Relaxed point defects in NaTaO3 (P4/mbm)

Each is one defect in a periodic cell, named by the atoms that it adds and removes. Nearby atoms may have rearranged, and its site needn't be the most stable one. Unless it was free, the lattice is the bulk crystal's, which may come from another functional.

One Ta vacancy (Na16O48Ta15, charge -5), loosely relaxed in r2SCAN:
79
Lattice="-10.9538 0 0 0 -10.9538 0 -5.4769 -5.4769 7.9098" pbc="T T T"
O -9.204 -9.737 0
O -6.482 -9.239 0.005
Ta -8.182 -8.234 -0.001
O -4.502 -7.176 0.02
O -1.719 -6.48 0.018
Ta -5.478 -5.478 0
O -1.06 -3.826 0.004
O -9.736 -1.755 0.011
O -7.131 -1.059 0.019
Na -8.717 -11.172 1.637
Na -2.272 -10.75 1.635
Na -10.748 -8.695 1.638
Na -11.172 -2.254 1.639
O -5.454 -10.949 1.98
Na -5.45 -8.194 1.979
O -2.84 -8.205 1.989
O -8.182 -8.106 1.99
O -10.936 -5.473 1.979
Na -8.196 -5.508 1.979
O -5.491 -5.454 1.981
Na -2.775 -5.444 1.979
O -8.106 -2.806 1.989
Na -5.515 -2.773 1.977
O -2.78 -2.835 1.988
O -10.974 -10.948 2.057
O -9.876 -12.638 3.899
O -4.414 -12.627 3.941
O -12.639 -12.033 3.93
Ta -10.958 -10.953 3.882
O -9.272 -9.879 3.917
O -12.032 -9.272 3.944
O -6.542 -9.281 3.927
O -12.629 -6.542 3.913
O -7.152 -12.018 3.955
Ta -5.478 -10.955 3.953
O -3.803 -9.891 3.993
Ta -8.217 -8.217 3.952
Ta -2.741 -8.216 3.952
O -9.891 -7.152 3.977
O -4.402 -7.16 3.965
O -7.161 -6.555 3.987
Ta -10.955 -5.478 3.953
Ta -5.478 -5.479 4.026
O -9.281 -4.416 3.954
O -3.795 -4.401 3.979
O -12.02 -3.805 3.967
O -6.556 -3.795 4.007
Ta -8.217 -2.74 3.952
Ta -2.741 -2.74 3.953
O -5.463 -5.486 5.848
Na -10.923 -13.656 5.931
O -13.651 -13.597 5.919
O -8.325 -13.628 5.917
Na -13.669 -10.996 5.928
O -10.939 -10.978 5.928
O -5.497 -10.959 5.928
Na -8.247 -10.932 5.929
O -8.254 -8.328 5.915
O -13.594 -8.229 5.917
Na -10.985 -8.234 5.927
O -10.979 -5.485 5.927
Na -5.265 -14.183 6.266
Na -5.687 -7.736 6.271
Na -14.163 -5.688 6.266
Na -7.729 -5.267 6.258
O -9.302 -15.374 7.886
O -6.697 -14.679 7.897
Ta -8.2 -13.659 7.907
O -15.375 -12.608 7.901
O -12.654 -11.931 7.909
Ta -5.48 -10.956 7.908
O -14.714 -9.954 7.89
O -9.256 -9.977 7.909
O -11.931 -9.255 7.888
Ta -13.713 -8.255 7.907
Ta -8.253 -8.198 7.906
O -9.953 -7.194 7.903
O -7.232 -6.698 7.9
Ta -10.957 -5.478 7.908

One Ta vacancy (Na16O48Ta15, charge -4, atomic moments summing to 0.9 μB), relaxed in r2SCAN:
79
Lattice="-10.9538 0 0 0 -10.9538 0 -5.4769 -5.4769 7.9098" pbc="T T T"
O -6.508 -9.276 0.03
Ta -8.223 -8.254 0.02
Ta -8.241 -2.742 0.007
O -1.093 -3.836 0.095
O -1.669 -6.53 0.178
O -7.109 -1.101 0.205
O -4.393 -7.104 0.308
O -3.877 -4.372 0.301
O -9.762 -1.764 0.334
O -9.183 -9.77 0.351
Na -10.926 -8.851 1.518
Na -2.584 -10.946 1.571
Na -8.676 -11.26 1.882
Na -8.245 -5.477 1.935
O -5.893 -5.382 1.932
Na -11.181 -2.421 1.899
O -5.235 -10.883 1.975
O -2.599 -8.537 1.982
Na -5.55 -8.27 1.961
O -8.076 -7.872 1.992
Na -2.83 -5.607 1.965
O -10.722 -5.439 1.975
O -8.033 -3.069 1.99
Na -5.476 -2.863 1.956
O -2.635 -2.415 1.99
O -11.41 -10.96 2.182
O -3.9 -4.283 3.546
O -4.331 -7.097 3.568
O -9.822 -12.582 3.69
O -7.1 -12.07 3.747
O -9.366 -9.804 3.67
O -6.602 -9.336 3.844
O -12.569 -6.607 3.751
O -12.065 -3.852 3.845
Ta -10.955 -5.485 3.948
Ta -10.987 -10.938 3.954
Ta -5.481 -10.948 3.96
Ta -8.217 -8.217 3.953
Ta -2.741 -8.217 3.954
Ta -5.448 -5.496 3.954
Ta -8.217 -2.74 3.954
Ta -2.74 -2.74 3.954
O -4.371 -12.581 4.061
O -9.832 -7.098 4.061
O -3.866 -9.827 4.153
O -7.069 -6.629 4.237
O -9.335 -4.364 4.158
O -6.613 -3.852 4.216
O -12.104 -9.336 4.338
O -12.536 -12.15 4.36
O -5.024 -5.475 5.726
O -13.8 -14.018 5.917
Na -10.961 -13.572 5.948
O -8.403 -13.364 5.916
O -5.712 -10.994 5.931
Na -13.607 -10.828 5.94
O -8.358 -8.561 5.915
Na -10.883 -8.164 5.945
O -13.835 -7.896 5.924
O -11.2 -5.551 5.93
Na -5.254 -14.01 6.008
O -10.541 -11.051 5.974
Na -8.189 -10.957 5.974
Na -7.759 -5.174 6.024
Na -13.85 -5.486 6.337
Na -5.51 -7.587 6.387
O -6.673 -14.67 7.571
O -12.558 -12.062 7.605
O -12.042 -9.33 7.598
O -7.252 -6.664 7.556
O -9.327 -15.333 7.701
O -14.766 -9.904 7.728
O -15.343 -12.597 7.812
Ta -8.193 -13.692 7.899
Ta -10.956 -10.955 7.907
Ta -5.479 -10.955 7.909
Ta -8.212 -8.18 7.886
O -9.926 -7.158 7.876
Ta -10.956 -5.478 7.908

One interstitial O atom (Na16O49Ta16, charge -2), loosely relaxed in r2SCAN:
81
Lattice="-10.9538 0 0 0 -10.9538 0 -5.4769 -5.4769 7.9098" pbc="T T T"
Ta -10.74 -10.762 0.025
Ta -8.402 -8.427 0.026
O -7.054 -6.671 0.048
Ta -5.535 -5.505 0.017
Ta -2.708 -2.678 0.016
O -1.539 -1.158 0.054
O -9.789 -7.051 0.242
O -1.161 -9.376 0.256
O -1.603 -6.612 0.301
O -6.638 -3.884 0.294
O -4.328 -1.573 0.28
O -7.054 -1.159 0.328
O -9.531 -9.633 1.15
Na -5.521 -8.15 1.846
Na -2.61 -10.935 1.891
Na -8.23 -5.613 1.888
Na -11.022 -2.704 1.859
O -10.922 -11.338 2.04
O -5.453 -10.624 2.032
O -3.049 -8.295 2.012
O -7.842 -8.219 2.039
Na -11.042 -8.114 1.994
O -5.31 -5.66 2.009
Na -2.842 -5.376 1.978
O -10.871 -5.18 2.012
O -2.564 -2.903 2.007
Na -5.383 -2.823 1.979
O -8.546 -2.747 2.036
Na -8.185 -11.064 2.123
O -12.069 -9.327 3.743
O -4.381 -12.564 3.758
O -9.845 -7.103 3.758
O -12.581 -6.59 3.762
O -6.605 -3.834 3.756
O -7.111 -12.058 3.866
O -12.629 -12.014 3.927
Ta -10.957 -10.98 3.916
Ta -5.469 -10.934 3.948
Ta -8.188 -8.214 3.916
Ta -2.75 -8.238 3.931
O -7.156 -6.537 3.937
Ta -10.938 -5.472 3.935
Ta -8.237 -2.755 3.95
Ta -13.689 -13.663 4.018
O -9.332 -9.836 4.004
Ta -5.508 -5.483 4.019
O -3.901 -4.313 4.019
O -3.837 -9.846 4.248
O -4.33 -7.079 4.218
O -9.323 -4.377 4.243
O -12.087 -3.881 4.205
O -9.828 -12.572 4.285
O -6.591 -9.334 4.272
Na -13.565 -5.618 5.725
Na -5.444 -13.723 5.765
O -13.703 -13.355 5.922
Na -8.255 -10.943 5.935
Na -10.859 -8.308 5.88
O -5.814 -5.455 5.925
O -7.876 -13.666 5.978
Na -11.155 -13.582 6.019
O -5.506 -11.285 5.976
Na -13.628 -11.031 5.999
O -11.143 -10.786 5.955
O -13.348 -8.154 5.971
O -8.373 -8.032 5.954
Na -5.589 -8.019 6.022
O -11.026 -5.808 5.97
Na -8.141 -5.544 5.993
O -14.911 -15.207 6.824
O -12.169 -14.896 7.733
O -9.792 -12.561 7.7
O -6.602 -9.37 7.709
O -15.213 -6.991 7.722
O -9.361 -15.302 7.752
O -14.821 -9.802 7.756
Ta -8.214 -13.687 7.879
Ta -5.486 -10.957 7.881
O -9.363 -9.804 7.89
Ta -13.677 -8.204 7.893
Ta -10.969 -5.49 7.899

One interstitial Ta atom (Na16O48Ta17, charge +5), loosely relaxed in r2SCAN:
81
Lattice="-10.9538 0 0 0 -10.9538 0 -5.4769 -5.4769 7.9098" pbc="T T T"
O -3.804 -9.878 0.011
Ta -5.438 -5.478 0.029
O -9.29 -4.411 0.011
Ta -8.154 -2.787 0.011
Ta -2.738 -2.777 0.028
Ta -5.428 -0.062 0.011
O -3.815 -4.401 0.072
O -6.558 -3.884 0.221
O -4.331 -1.658 0.221
O -9.348 -9.822 0.329
O -0.93 -9.232 0.54
O -9.936 -7.284 0.541
Na -7.997 -11.171 1.975
O -10.757 -11.036 1.975
Na -2.66 -10.868 1.972
O -5.612 -10.822 1.973
Ta -10.179 -8.991 1.975
O -8.134 -8.412 1.975
Na -5.417 -8.306 1.987
O -3.02 -8.04 1.97
Na -11.973 -7.194 1.971
O -5.35 -5.749 1.973
Na -8.305 -5.558 1.974
Na -2.861 -5.354 1.978
O -11.128 -5.193 1.97
O -2.467 -2.865 1.972
Na -10.868 -2.795 1.984
Na -5.5 -2.715 1.971
O -8.348 -2.604 1.972
O -11.888 -9.225 3.407
O -9.943 -7.281 3.407
O -9.348 -9.819 3.617
O -4.334 -12.611 3.714
O -6.558 -3.88 3.716
O -3.808 -9.875 3.927
Ta -5.436 -5.482 3.923
O -9.295 -4.407 3.927
O -3.82 -4.395 3.879
Ta -2.733 -2.779 3.922
O -7.073 -12.096 4.013
O -12.609 -12.036 3.993
Ta -5.424 -11.023 3.95
Ta -2.762 -8.224 3.969
O -12.584 -6.584 3.982
O -7.134 -6.56 3.994
Ta -10.944 -5.453 3.97
Ta -8.146 -2.792 3.95
Ta -10.982 -11.076 4.06
Ta -8.092 -8.187 4.061
O -9.818 -12.573 4.185
O -6.596 -9.351 4.186
O -4.347 -7.108 4.229
O -12.061 -3.868 4.228
Na -10.792 -13.86 5.927
O -7.984 -13.92 5.947
Na -5.515 -13.653 5.908
O -13.99 -13.631 5.944
O -5.248 -11.184 5.947
Na -13.73 -10.91 5.931
O -11.01 -10.649 5.911
O -13.468 -8.439 5.905
Na -5.311 -8.377 5.927
O -8.522 -8.16 5.911
O -10.73 -5.702 5.905
Na -13.627 -5.54 5.887
Na -8.26 -5.439 5.932
O -5.537 -5.178 5.944
Na -8.156 -11.017 5.973
Na -10.992 -8.181 5.965
O -9.826 -12.59 7.619
O -6.581 -9.344 7.618
O -12.078 -14.835 7.671
O -15.288 -7.091 7.67
Ta -13.574 -13.663 7.799
O -12.542 -6.627 7.84
Ta -5.508 -5.595 7.798
Ta -8.25 -13.696 7.895
O -7.102 -12.067 7.867
O -12.607 -12.042 7.864
Ta -5.474 -10.918 7.895
O -7.128 -6.563 7.863

One interstitial Ta atom (Na16O48Ta17, charge +4, atomic moments summing to 0.8 μB), loosely relaxed in r2SCAN:
81
Lattice="-10.9538 0 0 0 -10.9538 0 -5.4769 -5.4769 7.9098" pbc="T T T"
Ta -2.743 -8.244 0
Ta -10.925 -5.472 0
Ta -5.431 -5.512 0.019
Ta -8.132 -2.787 0.032
Ta -2.703 -2.784 0.019
Ta -5.427 -0.084 0.032
O -7.133 -6.561 0.054
O -1.655 -1.082 0.055
O -9.41 -9.759 0.162
O -6.557 -3.871 0.223
O -4.344 -1.659 0.222
O -0.991 -9.242 0.496
O -9.928 -7.225 0.496
Na -8.07 -11.101 1.985
O -10.713 -11.017 1.969
Na -2.668 -10.879 1.979
O -5.613 -10.804 1.969
Ta -10.227 -8.941 1.968
O -8.152 -8.457 1.969
Na -5.401 -8.303 2.01
O -3.037 -8.053 1.961
Na -12.018 -7.151 1.976
O -5.278 -5.69 1.971
Na -8.289 -5.546 1.976
Na -2.891 -5.325 1.983
O -11.117 -5.179 1.961
O -2.526 -2.937 1.971
Na -10.87 -2.815 2.012
Na -5.407 -2.809 1.973
O -8.366 -2.603 1.969
O -11.949 -9.234 3.435
O -9.934 -7.22 3.435
O -4.342 -12.61 3.703
O -6.559 -3.874 3.703
O -9.413 -9.756 3.772
O -12.606 -12.035 3.888
O -3.833 -9.858 3.94
O -7.135 -6.563 3.887
Ta -5.431 -5.515 3.939
O -9.311 -4.382 3.94
Ta -13.655 -2.785 3.939
O -7.104 -12.066 3.99
Ta -5.42 -11.05 3.959
Ta -13.678 -8.25 3.981
Ta -8.092 -8.21 4.049
O -12.604 -6.565 3.973
Ta -10.918 -5.492 3.981
O -3.839 -4.377 3.963
Ta -8.118 -2.796 3.959
Ta -10.959 -11.077 4.05
O -9.819 -12.573 4.192
O -6.596 -9.35 4.192
O -4.349 -7.11 4.222
O -12.059 -3.867 4.223
Na -10.743 -13.905 5.927
O -7.972 -13.902 5.938
O -13.924 -13.525 5.935
O -5.266 -11.196 5.938
Na -13.699 -10.936 5.938
O -11.119 -10.712 5.916
O -13.448 -8.426 5.902
Na -5.266 -8.425 5.927
O -8.456 -8.05 5.916
O -10.743 -5.721 5.902
Na -13.602 -5.566 5.894
Na -8.232 -5.469 5.936
O -5.644 -5.245 5.935
Na -5.464 -13.705 5.964
Na -8.128 -11.042 5.974
Na -10.937 -8.232 5.975
O -9.827 -12.587 7.613
O -6.583 -9.342 7.613
O -12.072 -14.831 7.651
O -15.293 -7.098 7.651
Ta -13.566 -13.684 7.812
O -12.575 -6.594 7.839
Ta -5.485 -5.604 7.811
O -9.303 -15.345 7.883
O -7.114 -12.055 7.863
O -14.778 -9.865 7.883
O -9.311 -9.858 7.891

O in place of one Na atom (Na15O49Ta16, charge +1), loosely relaxed in r2SCAN:
80
Lattice="-10.9538 0 0 0 -10.9538 0 -5.4769 -5.4769 7.9098" pbc="T T T"
Ta -10.949 -10.923 0.015
Ta -8.243 -8.216 0.015
Ta -2.707 -8.212 0.02
Ta -10.953 -5.505 0.02
O -1.135 -9.35 0.161
O -9.818 -7.08 0.16
O -6.603 -3.867 0.204
O -4.346 -1.61 0.202
Na -8.196 -10.978 1.922
Na -2.725 -10.958 1.92
Na -5.47 -8.216 1.852
Na -8.202 -5.485 1.92
Na -2.751 -5.462 1.926
Na -10.951 -2.739 1.853
Na -5.465 -2.745 1.921
O -10.843 -11.161 1.981
O -5.611 -10.751 1.967
O -8.007 -8.323 1.981
O -2.944 -8.069 1.979
O -5.37 -5.689 1.966
O -11.096 -5.269 1.98
O -2.524 -2.842 1.966
O -8.415 -2.603 1.967
O -10.952 -8.211 2.842
O -4.372 -12.59 3.692
O -11.794 -9.053 3.719
O -10.115 -7.374 3.717
O -6.577 -3.84 3.694
Ta -2.759 -13.651 3.946
O -7.096 -12.07 3.94
O -12.61 -11.969 3.939
Ta -5.435 -10.977 3.95
O -3.752 -9.871 3.908
O -7.197 -6.557 3.941
Ta -5.511 -5.452 3.947
O -9.295 -4.461 3.908
O -3.85 -4.362 3.91
Ta -10.85 -11.052 3.956
O -9.209 -9.956 3.965
Ta -8.111 -8.313 3.954
Ta -2.837 -8.115 3.958
O -12.69 -6.476 3.989
Ta -11.053 -5.375 3.958
Ta -8.191 -2.779 3.95
O -9.873 -12.651 4.174
O -6.515 -9.294 4.173
O -4.435 -7.134 4.179
O -12.032 -3.775 4.177
O -8.042 -13.831 5.902
Na -5.48 -13.684 5.948
O -13.88 -13.577 5.902
O -5.335 -11.125 5.901
O -11.089 -10.74 5.892
O -13.504 -8.372 5.891
O -8.426 -8.079 5.891
O -10.796 -5.66 5.89
O -5.588 -5.286 5.903
Na -10.951 -13.7 6
Na -8.174 -10.991 5.981
Na -13.688 -10.944 5.958
Na -10.957 -8.21 6.047
Na -5.478 -8.206 6
Na -8.215 -5.472 5.96
Na -13.739 -5.428 5.983
O -12.083 -14.822 7.679
O -9.825 -12.564 7.669
O -6.605 -9.343 7.669
O -15.299 -7.085 7.68
Ta -10.95 -16.422 7.904
O -14.775 -15.345 7.882
O -9.329 -15.304 7.896
O -12.574 -12.08 7.869
O -7.124 -12.043 7.852
Ta -10.951 -10.965 7.898
O -14.814 -9.838 7.895
O -9.332 -9.835 7.901
Ta -13.7 -8.218 7.903
Ta -8.203 -8.214 7.897
O -12.564 -6.603 7.869
O -7.085 -6.594 7.868

O in place of one Na atom (Na15O49Ta16, charge -3), loosely relaxed in r2SCAN:
80
Lattice="-10.9538 0 0 0 -10.9538 0 -5.4769 -5.4769 7.9098" pbc="T T T"
Ta -8.234 -8.242 0.015
Ta -0.026 -5.491 0.025
O -9.339 -9.885 0.175
O -4.391 -7.152 0.192
O -1.668 -6.599 0.17
O -9.883 -1.656 0.198
O -3.88 -4.374 0.277
O -7.105 -1.153 0.28
Na -8.175 -5.451 1.692
Na -2.84 -11.067 1.881
O -5.317 -10.788 1.948
O -7.891 -8.26 1.913
O -11.028 -5.135 1.916
Na -5.472 -2.722 1.931
O -11.304 -10.983 1.963
Na -8.111 -10.769 2.017
O -2.756 -8.576 1.959
Na -5.545 -8.299 1.977
O -5.803 -5.507 1.981
Na -2.543 -5.361 2.021
O -8.233 -3.075 1.981
Na -11.049 -2.802 1.976
O -2.562 -2.593 1.954
O -9.557 -6.804 2.776
O -7.098 -12.133 3.704
O -9.426 -9.76 3.733
O -12.499 -6.691 3.736
O -3.912 -4.368 3.709
O -9.84 -12.552 3.754
O -4.335 -7.11 3.751
O -4.344 -12.559 3.88
Ta -10.982 -10.934 3.882
Ta -5.519 -10.903 3.922
O -6.687 -9.395 3.947
Ta -2.727 -8.239 3.887
Ta -8.452 -8.035 3.875
Ta -10.776 -5.714 3.889
Ta -5.492 -5.498 3.908
Ta -13.644 -2.781 3.923
Ta -8.241 -2.751 3.91
O -12.133 -3.946 3.964
O -12.535 -12.126 4.213
O -3.905 -9.801 4.208
O -12.151 -9.415 4.231
O -7.051 -6.687 4.211
O -9.423 -4.312 4.215
O -6.638 -3.905 4.166
O -9.766 -7.039 4.989
Na -10.934 -13.85 5.811
Na -8.16 -10.926 5.785
Na -5.656 -8.205 5.803
Na -13.665 -5.425 5.785
O -13.894 -13.883 5.914
Na -5.41 -13.609 5.87
O -8.284 -13.404 5.918
Na -13.799 -11.06 5.894
O -5.675 -11.136 5.913
O -10.641 -10.972 5.939
O -8.228 -8.585 5.938
O -13.703 -7.911 5.942
O -5.183 -5.564 5.921
O -11.316 -5.515 5.937
Na -8.19 -5.453 5.906
Na -11.101 -8.33 6.059
O -6.614 -14.831 7.623
O -9.338 -15.336 7.65
O -12.582 -12.085 7.671
O -14.811 -9.853 7.68
O -7.124 -6.596 7.66
O -12.05 -14.789 7.826
O -12.1 -9.368 7.793
O -6.555 -9.297 7.824
Ta -8.218 -8.253 7.803
Ta -10.99 -5.479 7.808
Ta -8.212 -13.699 7.88
O -15.282 -12.54 7.888
Ta -10.94 -10.993 7.861
Ta -13.744 -8.203 7.87
O -9.855 -7.12 7.893
Ta -5.491 -5.467 7.873

O in place of one Ta atom (Na16O49Ta15, charge -1, atomic moments summing to 1.7 μB), loosely relaxed in r2SCAN:
80
Lattice="-10.9538 0 0 0 -10.9538 0 -5.4769 -5.4769 7.9098" pbc="T T T"
Ta -8.248 -8.31 0.014
Ta -2.776 -2.873 0.007
O -9.82 -7.093 0.108
O -4.21 -1.55 0.064
O -3.751 -9.843 0.214
O -9.234 -4.455 0.179
O -9.178 -9.813 0.288
O -3.794 -4.358 0.376
O -4.357 -7.004 0.452
O -9.673 -1.753 0.467
Na -10.9 -8.717 1.661
Na -8.589 -11.226 1.874
Na -2.766 -11.022 1.936
Na -8.258 -5.597 1.944
Na -5.444 -2.748 1.871
O -5.635 -10.983 1.973
Na -5.539 -8.311 2.019
O -2.444 -8.173 2.041
O -7.951 -7.999 2.007
Na -2.742 -5.679 2.024
O -11.18 -5.509 1.973
O -5.897 -5.354 2.023
Na -11.09 -2.587 1.954
O -2.487 -2.518 1.979
O -11.457 -10.925 2.149
O -7.775 -2.793 2.055
O -9.789 -12.561 3.699
O -9.36 -9.83 3.689
O -3.857 -9.833 3.811
O -4.374 -7.064 3.774
Ta -5.575 -5.479 3.835
O -9.324 -4.387 3.764
O -3.92 -4.358 3.805
O -4.348 -12.579 3.854
Ta -5.496 -10.953 3.909
Ta -11.031 -10.942 3.896
Ta -8.26 -8.239 3.921
Ta -2.724 -8.209 3.932
O -9.854 -7.11 3.906
Ta -10.985 -5.48 3.903
Ta -8.23 -2.745 3.907
O -12.066 -3.852 4.003
Ta -2.747 -2.747 3.966
O -6.602 -9.354 4.058
O -7.049 -12.129 4.215
O -12.595 -6.568 4.222
O -7.109 -6.637 4.226
O -12.103 -9.34 4.342
O -12.542 -12.149 4.364
O -6.646 -3.94 4.409
Na -11.078 -13.588 5.832
Na -8.209 -10.92 5.822
Na -8.346 -5.269 5.771
O -13.889 -13.885 5.934
Na -5.365 -13.567 5.852
O -5.251 -10.924 5.94
Na -13.762 -10.82 5.901
Na -5.48 -8.221 5.863
Na -10.935 -8.059 5.934
O -10.718 -5.406 5.925
O -8.694 -13.665 5.963
O -10.507 -11.052 5.998
O -8.427 -8.459 5.96
O -14.016 -8.231 5.973
O -5.171 -5.837 6.084
Na -13.84 -5.46 6.099
O -7.03 -6.401 7.255
O -5.821 -5.794 7.282
O -6.53 -14.344 7.616
O -12.562 -12.012 7.627
O -7.119 -12.024 7.715
O -11.915 -9.272 7.718
O -12.477 -6.602 7.726
O -11.937 -14.725 7.824
Ta -11.029 -10.953 7.801
O -6.498 -9.244 7.831
Ta -10.952 -16.395 7.86
Ta -8.361 -13.622 7.859
Ta -16.378 -10.953 7.889
Ta -13.735 -8.217 7.899

O in place of one Ta atom (Na16O49Ta15, charge -3), loosely relaxed in r2SCAN:
80
Lattice="-10.9538 0 0 0 -10.9538 0 -5.4769 -5.4769 7.9098" pbc="T T T"
Ta -2.768 -8.195 0.019
Ta -5.433 -5.397 0.009
Ta -5.506 -0.036 0.025
O -6.709 -9.409 0.125
O -3.872 -9.868 0.184
O -4.339 -7.173 0.22
O -9.259 -4.482 0.176
O -1.095 -3.816 0.156
O -9.64 -9.647 0.345
O -9.776 -1.794 0.338
O -0.977 -9.21 0.38
O -3.869 -4.374 0.362
Na -2.309 -10.9 1.56
Na -8.893 -11.2 1.77
Na -5.66 -8.143 1.908
O -8.226 -7.947 1.937
O -5.88 -5.59 1.888
O -5.559 -11.213 1.985
O -2.425 -8.217 2.003
O -11.018 -5.729 1.975
Na -2.643 -5.608 1.958
Na -8.197 -5.524 2.004
O -7.842 -2.782 2.009
Na -5.396 -2.814 1.96
Na -11.117 -2.529 1.978
O -2.632 -2.342 1.994
Na -10.831 -8.302 2.125
O -11.215 -11.196 2.252
O -4.329 -7.181 3.528
O -3.869 -4.311 3.476
O -9.344 -9.853 3.726
O -3.797 -9.929 3.787
O -6.592 -9.357 3.758
O -9.284 -4.431 3.817
O -12.062 -3.879 3.804
O -9.753 -12.672 3.928
Ta -5.474 -10.938 3.927
Ta -2.785 -8.238 3.933
Ta -10.956 -5.483 3.947
Ta -5.418 -5.516 3.942
Ta -8.16 -2.773 3.906
Ta -2.766 -2.74 3.927
Ta -11 -10.978 4.028
Ta -8.216 -8.255 3.961
O -4.361 -12.597 4.109
O -9.843 -7.133 4.078
O -7.044 -12.13 4.21
O -7.076 -6.674 4.189
O -12.576 -6.622 4.158
O -6.547 -3.925 4.155
O -12.08 -9.373 4.267
O -12.534 -12.198 4.446
O -4.852 -5.681 5.634
O -13.822 -14.113 5.92
Na -11.001 -13.599 5.929
Na -5.512 -13.625 5.852
Na -8.199 -10.932 5.89
Na -13.763 -10.813 5.942
O -5.443 -10.705 5.924
O -8.314 -8.58 5.917
O -14.038 -8.257 5.919
Na -10.933 -8.187 5.926
Na -8.242 -5.367 5.86
O -10.88 -5.288 5.938
O -8.25 -13.904 6.014
O -10.498 -11.088 6.024
Na -13.658 -5.487 5.998
Na -5.545 -7.628 6.387
O -5.382 -15.246 7.477
O -7.295 -6.609 7.504
O -12.559 -12.147 7.56
O -12.042 -9.384 7.631
O -15.331 -12.538 7.661
O -7.144 -12.02 7.732
O -12.595 -6.622 7.713
Ta -13.713 -13.616 7.839
O -9.945 -7.179 7.821
Ta -5.491 -10.914 7.882
Ta -13.77 -8.218 7.886
Ta -8.198 -8.124 7.885

O in place of one Ta atom (Na16O49Ta15, charge -5), loosely relaxed in r2SCAN:
80
Lattice="-10.9538 0 0 0 -10.9538 0 -5.4769 -5.4769 7.9098" pbc="T T T"
Ta -2.705 -8.208 0.004
Ta -8.277 -2.734 0.015
Ta -2.795 -2.714 0.019
O -1.164 -3.893 0.111
O -3.839 -9.87 0.15
O -6.534 -9.284 0.188
O -7.111 -6.546 0.19
O -9.327 -4.425 0.182
O -6.537 -3.844 0.203
O -1.754 -1.245 0.237
O -1.176 -9.097 0.364
Na -8.226 -10.84 1.517
Na -11.096 -2.479 1.584
Na -2.273 -10.697 1.793
O -5.568 -11.24 1.925
O -8.55 -8.33 1.92
Na -5.421 -8.026 1.94
O -11.059 -5.773 1.92
O -5.079 -5.545 1.887
Na -8.12 -5.338 1.935
O -3.134 -2.954 1.934
Na -5.513 -2.687 1.946
O -10.884 -10.506 1.994
Na -10.881 -8.204 2.009
O -2.931 -7.861 1.986
Na -2.702 -5.426 1.96
O -8.236 -2.516 1.999
O -10.052 -11.661 2.307
O -7.063 -6.667 3.501
O -12.522 -12.121 3.569
O -6.592 -3.866 3.62
O -3.855 -9.853 3.677
O -6.635 -9.37 3.682
O -9.351 -4.354 3.712
O -12.095 -3.869 3.653
O -12.103 -9.297 3.798
Ta -5.479 -10.947 3.91
Ta -8.21 -8.198 3.931
Ta -10.972 -5.458 3.921
Ta -5.506 -5.46 3.942
Ta -8.225 -13.694 3.999
Ta -2.744 -13.685 3.95
Ta -10.919 -10.987 3.951
Ta -2.756 -8.227 3.955
O -4.335 -12.551 4.059
O -7.07 -12.091 4.131
O -9.847 -7.075 4.056
O -12.592 -6.578 4.129
O -9.366 -9.785 4.224
O -4.377 -7.126 4.196
O -3.843 -4.357 4.194
O -9.751 -12.612 4.514
O -5.904 -5.51 5.713
O -13.346 -13.469 5.836
O -7.944 -8.065 5.84
O -8.014 -14.095 5.924
Na -8.288 -11.03 5.869
O -11.362 -10.907 5.88
O -5.396 -10.644 5.87
O -13.605 -8.517 5.913
Na -11.04 -8.396 5.922
O -10.912 -5.16 5.878
Na -11.033 -13.734 6.006
Na -13.741 -10.981 5.982
Na -14.134 -5.808 6.009
Na -5.674 -7.816 6.129
Na -8.044 -5.507 6.323
Na -5.47 -14.371 6.4
O -14.615 -15.238 7.496
O -9.377 -9.856 7.483
O -15.346 -12.571 7.632
O -9.894 -12.593 7.62
O -7.17 -11.985 7.633
O -9.906 -7.109 7.614
O -15.235 -7.209 7.688
O -12.572 -6.574 7.683
Ta -5.507 -10.964 7.847
Ta -13.728 -13.712 7.885
Ta -10.951 -10.952 7.88
Ta -10.965 -5.465 7.87
